Relaxed structures from a DFT study of RuCp2 adsorbed on Si0.5Ge0.5(100)-(2×1), with one H on each dimer atom

They can include metastable forms and reference structures, such as a clean host or a free molecule. Learned potentials proposed many of the starting structures, and made any amorphous part.

A slab (C10Ge28H34RuSi28), relaxed in r2SCAN+rVV10 with the first 32 atoms held:
101
Lattice="11.0667 0 0 0 11.0667 0 0 0 32" pbc="T T F"
H 3.598 0.842 5.015
H 9.121 0.841 5.006
H 4.704 1.916 5.021
H 10.257 1.954 5.036
H 0.807 3.582 5.037
H 6.372 3.599 5.017
H 1.93 4.685 5.029
H 7.483 4.721 5.046
H 9.133 6.326 5.044
H 3.584 6.371 5
H 4.724 7.489 5.036
H 10.237 7.505 5.044
H 0.831 9.102 5.049
H 6.342 9.119 5.042
H 1.928 10.234 5.017
H 7.467 10.225 5.018
Ge 2.767 0 5.959
Ge 8.3 0 5.959
Si 0 2.767 5.959
Ge 5.533 2.767 5.959
Ge 2.767 5.533 5.959
Si 8.3 5.533 5.959
Si 0 8.3 5.959
Si 5.533 8.3 5.959
Si 1.383 1.383 7.343
Ge 6.917 1.383 7.343
Si 4.15 4.15 7.343
Ge 9.683 4.15 7.343
Si 1.383 6.917 7.343
Si 6.917 6.917 7.343
Ge 4.15 9.683 7.343
Ge 9.683 9.683 7.343
Si 2.724 2.807 8.675
Si 0.051 5.512 8.703
Ge 5.533 5.534 8.72
Ge 2.754 8.277 8.741
Si 8.259 8.302 8.689
Si 5.549 11.047 8.715
Ge 11.064 0.046 8.76
Ge 8.333 2.74 8.786
Ge 4.117 1.384 9.985
Ge 9.666 6.898 9.987
Si 1.367 4.127 10.137
Si 6.934 4.163 10.058
Si 1.395 9.701 10.054
Si 9.715 1.398 10.23
Ge 4.162 6.919 10.221
Ge 6.906 9.666 10.169
Ge 5.535 2.775 11.361
Si 8.279 5.541 11.357
Ge 11.053 8.325 11.361
Si 2.767 11.056 11.354
Si 0.035 2.763 11.582
Ge 2.73 5.492 11.616
Si 5.537 8.305 11.64
Ge 8.34 11.058 11.635
Si 1.459 1.285 12.822
Si 6.989 6.837 12.842
Si 4.08 9.775 12.835
Ge 6.826 1.437 12.929
Ge 4.226 4.073 12.945
Ge 9.63 4.236 12.853
Ge 1.286 6.987 12.926
Si 9.78 9.606 12.91
Si 4.992 0.457 14.108
Ge 3.256 2.177 14.145
Si 6.064 5.078 14.112
Si 10.523 6.051 14.132
Ge 8.798 7.781 14.117
Ge 2.268 8.877 14.123
Si 0.508 10.588 14.07
Ge 7.771 3.321 14.159
H 5.344 0.043 15.498
H 5.726 5.496 15.504
H 10.869 5.65 15.525
H 8.374 8.151 15.548
H 0.157 10.994 15.463
H 2.82 2.534 15.573
H 8.169 2.969 15.601
H 2.654 5.387 15.574
H 2.674 8.541 15.567
H 0.015 2.816 15.698
C 2.671 5.394 16.655
C 0.056 2.854 16.778
H 4.212 3.844 17.149
H 1.161 6.965 17.175
H 1.577 1.289 17.284
H 9.624 4.439 17.287
C 3.496 4.577 17.488
C 1.881 6.231 17.502
C 0.884 2.045 17.616
C 10.35 3.712 17.618
Ru 1.399 4.145 17.913
C 3.214 4.907 18.848
C 2.217 5.93 18.857
C 0.624 2.406 18.973
C 10.701 3.436 18.974
H 3.677 4.464 19.716
H 1.792 6.395 19.733
H 1.091 1.973 19.844
H 10.289 3.92 19.846

A slab (C10Ge28H34RuSi28), relaxed in r2SCAN+rVV10 with the first 32 atoms held:
101
Lattice="11.0667 0 0 0 11.0667 0 0 0 32" pbc="T T F"
H 3.598 0.842 5.015
H 9.121 0.841 5.006
H 4.704 1.916 5.021
H 10.257 1.954 5.036
H 0.807 3.582 5.037
H 6.372 3.599 5.017
H 1.93 4.685 5.029
H 7.483 4.721 5.046
H 9.133 6.326 5.044
H 3.584 6.371 5
H 4.724 7.489 5.036
H 10.237 7.505 5.044
H 0.831 9.102 5.049
H 6.342 9.119 5.042
H 1.928 10.234 5.017
H 7.467 10.225 5.018
Ge 2.767 0 5.959
Ge 8.3 0 5.959
Si 0 2.767 5.959
Ge 5.533 2.767 5.959
Ge 2.767 5.533 5.959
Si 8.3 5.533 5.959
Si 0 8.3 5.959
Si 5.533 8.3 5.959
Si 1.383 1.383 7.343
Ge 6.917 1.383 7.343
Si 4.15 4.15 7.343
Ge 9.683 4.15 7.343
Si 1.383 6.917 7.343
Si 6.917 6.917 7.343
Ge 4.15 9.683 7.343
Ge 9.683 9.683 7.343
Si 2.724 2.807 8.675
Si 0.05 5.512 8.703
Ge 5.533 5.534 8.721
Ge 2.755 8.277 8.742
Si 8.258 8.303 8.688
Si 5.55 11.046 8.714
Ge 11.065 0.045 8.761
Ge 8.332 2.741 8.787
Ge 4.117 1.383 9.983
Ge 9.665 6.899 9.985
Si 1.367 4.128 10.135
Si 6.933 4.165 10.059
Si 1.397 9.7 10.056
Si 9.715 1.398 10.229
Ge 4.163 6.92 10.223
Ge 6.906 9.666 10.17
Ge 5.535 2.774 11.361
Si 8.28 5.545 11.357
Ge 11.053 8.323 11.361
Si 2.769 11.056 11.355
Si 0.036 2.764 11.579
Ge 2.729 5.492 11.616
Si 5.538 8.306 11.643
Ge 8.341 11.058 11.636
Si 1.458 1.286 12.82
Ge 9.631 4.237 12.848
Si 6.991 6.839 12.846
Si 4.081 9.776 12.839
Ge 6.828 1.438 12.929
Ge 4.227 4.074 12.944
Ge 1.286 6.988 12.928
Si 9.783 9.607 12.91
Si 4.995 0.461 14.109
Ge 3.255 2.178 14.144
Si 6.066 5.075 14.11
Si 10.523 6.047 14.133
Ge 8.802 7.784 14.121
Ge 2.267 8.877 14.125
Si 0.511 10.59 14.069
Ge 7.776 3.324 14.156
H 5.354 0.055 15.5
H 5.71 5.486 15.499
H 10.855 5.641 15.529
H 8.385 8.163 15.55
H 0.166 11.003 15.463
H 2.82 2.515 15.578
H 8.184 2.983 15.6
H 2.876 5.682 15.567
H 2.676 8.524 15.563
H 5.487 8.275 15.725
C 2.857 5.661 16.648
C 5.45 8.22 16.804
H 4.376 4.092 17.15
H 1.308 7.197 17.16
H 6.964 6.64 17.285
H 3.917 9.765 17.337
C 3.651 4.818 17.485
C 2.027 6.464 17.49
C 6.233 7.355 17.628
C 4.618 9.009 17.657
Ru 4.12 6.901 17.923
C 3.312 5.1 18.843
C 2.309 6.117 18.846
C 5.883 7.608 18.99
C 4.885 8.629 19.007
H 3.738 4.626 19.714
H 1.842 6.547 19.719
H 6.302 7.114 19.853
H 4.417 9.045 19.886

A slab (C10Ge28H34RuSi28), relaxed in r2SCAN+rVV10 with the first 32 atoms held:
101
Lattice="11.0667 0 0 0 11.0667 0 0 0 32" pbc="T T F"
H 3.598 0.842 5.015
H 9.121 0.841 5.006
H 4.704 1.916 5.021
H 10.257 1.954 5.036
H 0.807 3.582 5.037
H 6.372 3.599 5.017
H 1.93 4.685 5.029
H 7.483 4.721 5.046
H 9.133 6.326 5.044
H 3.584 6.371 5
H 4.724 7.489 5.036
H 10.237 7.505 5.044
H 0.831 9.102 5.049
H 6.342 9.119 5.042
H 1.928 10.234 5.017
H 7.467 10.225 5.018
Ge 2.767 0 5.959
Ge 8.3 0 5.959
Si 0 2.767 5.959
Ge 5.533 2.767 5.959
Ge 2.767 5.533 5.959
Si 8.3 5.533 5.959
Si 0 8.3 5.959
Si 5.533 8.3 5.959
Si 1.383 1.383 7.343
Ge 6.917 1.383 7.343
Si 4.15 4.15 7.343
Ge 9.683 4.15 7.343
Si 1.383 6.917 7.343
Si 6.917 6.917 7.343
Ge 4.15 9.683 7.343
Ge 9.683 9.683 7.343
Si 2.725 2.806 8.675
Si 0.049 5.513 8.703
Ge 5.533 5.534 8.72
Ge 2.754 8.278 8.741
Si 8.257 8.304 8.689
Si 5.55 11.046 8.715
Ge 11.063 0.046 8.76
Ge 8.333 2.74 8.786
Ge 4.119 1.382 9.985
Ge 9.663 6.901 9.986
Si 1.367 4.127 10.134
Si 6.934 4.163 10.058
Si 1.395 9.702 10.054
Si 9.714 1.398 10.23
Ge 4.163 6.92 10.221
Ge 6.906 9.666 10.172
Ge 5.536 2.775 11.362
Si 8.278 5.544 11.355
Ge 11.052 8.326 11.36
Si 2.768 11.055 11.355
Si 0.035 2.764 11.579
Ge 2.728 5.492 11.612
Si 5.537 8.305 11.643
Ge 8.34 11.059 11.639
Si 1.457 1.287 12.819
Ge 9.631 4.239 12.847
Si 6.99 6.837 12.845
Si 4.079 9.775 12.839
Ge 6.827 1.439 12.934
Ge 4.225 4.075 12.942
Ge 1.284 6.986 12.922
Si 9.78 9.605 12.913
Si 4.991 0.458 14.109
Ge 3.256 2.179 14.14
Si 6.063 5.073 14.11
Si 10.522 6.051 14.13
Ge 8.797 7.781 14.122
Ge 2.26 8.874 14.122
Si 0.509 10.593 14.07
Ge 7.779 3.326 14.159
H 5.349 0.043 15.496
H 5.71 5.477 15.503
H 10.864 5.652 15.527
H 8.362 8.161 15.545
H 0.171 11.012 15.463
H 2.831 2.521 15.578
H 8.198 2.994 15.6
H 2.649 8.523 15.567
H 8.168 10.953 15.573
H 5.568 8.344 15.712
C 8.183 10.969 16.654
C 5.613 8.384 16.791
H 6.639 1.445 17.16
H 9.753 9.453 17.162
H 7.169 6.852 17.292
H 4.084 9.939 17.305
C 7.374 0.729 17.492
C 9.022 10.175 17.494
C 6.461 7.594 17.627
C 4.826 9.228 17.634
Ru 6.934 9.704 17.919
C 7.713 0.445 18.851
C 8.732 10.509 18.852
C 6.2 7.951 18.984
C 5.189 8.961 18.989
H 7.278 0.908 19.722
H 9.201 10.082 19.724
H 6.679 7.529 19.854
H 4.771 9.437 19.862

A slab (C10Ge28H34RuSi28), relaxed in r2SCAN+rVV10 with the first 32 atoms held:
101
Lattice="11.0667 0 0 0 11.0667 0 0 0 32" pbc="T T F"
H 3.598 0.842 5.015
H 9.121 0.841 5.006
H 4.704 1.916 5.021
H 10.257 1.954 5.036
H 0.807 3.582 5.037
H 6.372 3.599 5.017
H 1.93 4.685 5.029
H 7.483 4.721 5.046
H 9.133 6.326 5.044
H 3.584 6.371 5
H 4.724 7.489 5.036
H 10.237 7.505 5.044
H 0.831 9.102 5.049
H 6.342 9.119 5.042
H 1.928 10.234 5.017
H 7.467 10.225 5.018
Ge 2.767 0 5.959
Ge 8.3 0 5.959
Si 0 2.767 5.959
Ge 5.533 2.767 5.959
Ge 2.767 5.533 5.959
Si 8.3 5.533 5.959
Si 0 8.3 5.959
Si 5.533 8.3 5.959
Si 1.383 1.383 7.343
Ge 6.917 1.383 7.343
Si 4.15 4.15 7.343
Ge 9.683 4.15 7.343
Si 1.383 6.917 7.343
Si 6.917 6.917 7.343
Ge 4.15 9.683 7.343
Ge 9.683 9.683 7.343
Si 2.725 2.807 8.675
Si 0.051 5.513 8.703
Ge 5.533 5.533 8.721
Ge 2.753 8.276 8.741
Si 8.258 8.304 8.689
Si 5.55 11.047 8.714
Ge 11.063 0.045 8.761
Ge 8.332 2.74 8.786
Ge 4.119 1.384 9.986
Ge 9.667 6.901 9.985
Si 1.369 4.129 10.136
Si 6.933 4.162 10.06
Si 1.394 9.698 10.054
Si 9.713 1.399 10.229
Ge 4.16 6.917 10.223
Ge 6.905 9.667 10.17
Ge 5.538 2.774 11.367
Si 8.281 5.545 11.352
Ge 11.054 8.322 11.366
Si 2.767 11.054 11.35
Si 0.036 2.765 11.576
Ge 2.73 5.491 11.623
Si 5.535 8.305 11.639
Ge 8.339 11.06 11.637
Si 1.457 1.285 12.812
Ge 9.635 4.242 12.846
Si 6.988 6.837 12.837
Si 4.077 9.772 12.833
Ge 6.829 1.437 12.94
Ge 1.285 6.986 12.938
Si 9.779 9.608 12.911
Ge 4.229 4.071 12.953
Si 4.988 0.452 14.107
Ge 3.249 2.171 14.142
Si 6.07 5.082 14.116
Si 10.515 6.055 14.138
Ge 8.792 7.785 14.116
Ge 2.262 8.882 14.127
Si 0.507 10.596 14.067
Ge 7.785 3.328 14.158
H 5.333 0.032 15.498
H 2.981 5.275 15.472
H 5.736 5.5 15.509
H 10.836 5.661 15.539
H 8.362 8.153 15.545
H 0.165 11.013 15.46
H 2.825 2.505 15.579
H 8.203 2.991 15.6
H 2.657 8.554 15.575
H 5.541 2.731 16.264
C 2.797 5.389 16.531
H 1.198 3.872 16.937
H 4.215 7.023 17.112
C 5.341 2.893 17.313
C 1.853 4.647 17.305
C 3.45 6.317 17.398
H 3.751 1.381 17.761
H 6.762 4.54 17.843
C 4.394 2.176 18.106
Ru 3.856 4.291 18.088
C 5.991 3.85 18.15
C 1.922 5.117 18.652
C 2.908 6.149 18.71
C 4.459 2.69 19.437
C 5.446 3.724 19.464
H 1.331 4.758 19.48
H 3.193 6.706 19.589
H 3.869 2.355 20.275
H 5.73 4.306 20.327

A slab (C10Ge28H34RuSi28), relaxed in r2SCAN+rVV10 with the first 32 atoms held:
101
Lattice="11.0667 0 0 0 11.0667 0 0 0 32" pbc="T T F"
H 3.598 0.842 5.015
H 9.121 0.841 5.006
H 4.704 1.916 5.021
H 10.257 1.954 5.036
H 0.807 3.582 5.037
H 6.372 3.599 5.017
H 1.93 4.685 5.029
H 7.483 4.721 5.046
H 9.133 6.326 5.044
H 3.584 6.371 5
H 4.724 7.489 5.036
H 10.237 7.505 5.044
H 0.831 9.102 5.049
H 6.342 9.119 5.042
H 1.928 10.234 5.017
H 7.467 10.225 5.018
Ge 2.767 0 5.959
Ge 8.3 0 5.959
Si 0 2.767 5.959
Ge 5.533 2.767 5.959
Ge 2.767 5.533 5.959
Si 8.3 5.533 5.959
Si 0 8.3 5.959
Si 5.533 8.3 5.959
Si 1.383 1.383 7.343
Ge 6.917 1.383 7.343
Si 4.15 4.15 7.343
Ge 9.683 4.15 7.343
Si 1.383 6.917 7.343
Si 6.917 6.917 7.343
Ge 4.15 9.683 7.343
Ge 9.683 9.683 7.343
Si 2.723 2.808 8.677
Si 0.052 5.51 8.706
Ge 5.529 5.534 8.718
Ge 2.75 8.28 8.743
Si 8.259 8.302 8.687
Si 5.548 11.046 8.711
Ge -0.001 0.048 8.759
Ge 8.335 2.743 8.788
Ge 4.116 1.381 9.981
Ge 9.666 6.9 9.986
Si 1.368 4.128 10.146
Si 6.93 4.165 10.055
Si 1.397 9.709 10.06
Si 9.732 1.413 10.229
Ge 4.146 6.905 10.22
Ge 6.905 9.666 10.163
Si 2.767 0.001 11.364
Ge 5.531 2.773 11.356
Si 8.274 5.546 11.352
Ge 11.056 8.325 11.361
Ge 8.353 0.002 11.606
Si 0.058 2.764 11.607
Ge 2.729 5.474 11.643
Si 5.523 8.295 11.616
Si 6.965 6.839 12.825
Si 4.081 9.761 12.814
Si 1.508 1.303 12.871
Ge 6.845 1.437 12.898
Ge 9.634 4.258 12.856
Ge 1.271 6.985 12.946
Si 9.779 9.628 12.887
Ge 4.21 4.012 12.972
Si 5.042 0.415 14.068
Ge 7.775 3.325 14.142
Si 6.05 5.069 14.092
Si 10.459 6.112 14.138
Ge 8.749 7.831 14.079
Ge 2.263 8.884 14.121
Si 0.504 10.599 14.064
Ge 3.299 2.13 14.327
H 0.83 3.351 14.837
H 2.796 5.206 15.076
H 5.517 10.973 15.39
H 5.719 5.48 15.494
H 8.327 8.202 15.511
H 0.14 10.985 15.462
H 8.177 2.979 15.592
H 10.686 5.8 15.573
H 2.675 8.557 15.57
C 1.2 3.8 15.748
C 2.211 4.8 15.889
H 1.931 1.465 16.169
H 5.725 2.609 16.529
Ru 2.76 2.715 16.674
H 4.351 0.354 17.091
C 0.688 3.608 17.063
C 4.915 2.515 17.237
C 1.971 5.5 17.152
H 10.952 2.928 17.308
C 4.203 1.319 17.546
H 2.508 6.378 17.477
C 1.057 4.786 17.857
C 4.446 3.547 18.115
H 4.79 4.57 18.117
C 3.227 1.643 18.535
C 3.421 3.015 18.907
H 0.711 4.983 18.861
H 2.528 0.955 18.982
H 2.829 3.561 19.624
